Relaxed structures: WS2 on PtSeS

In the stack, the two sheets are strained by up to about 3% to share a cell.

The stack (Pt3S11Se3W4), relaxed in r2SCAN+rVV10:
21
Lattice="6.2967 0 0 -3.1483 5.4531 0 0 0 23.0295" pbc="T T F"
Se 1.047 1.818 7.016
Se -2.098 3.638 7.015
Se 1.051 5.451 7.015
Pt 3.149 1.818 8.348
Pt 0 0 8.356
Pt 0 3.635 8.355
S 2.103 0.008 9.557
S 5.243 1.818 9.564
S 2.101 3.628 9.562
S 0.314 1.989 12.892
S 3.456 1.988 12.889
S -1.266 4.708 12.9
S 1.882 4.719 12.895
W 0.31 0.171 14.467
W 3.457 0.171 14.467
W -1.264 2.894 14.467
W 1.885 2.898 14.466
S 0.311 1.988 16.038
S 3.458 1.988 16.038
S -1.264 4.713 16.039
S 1.884 4.715 16.039
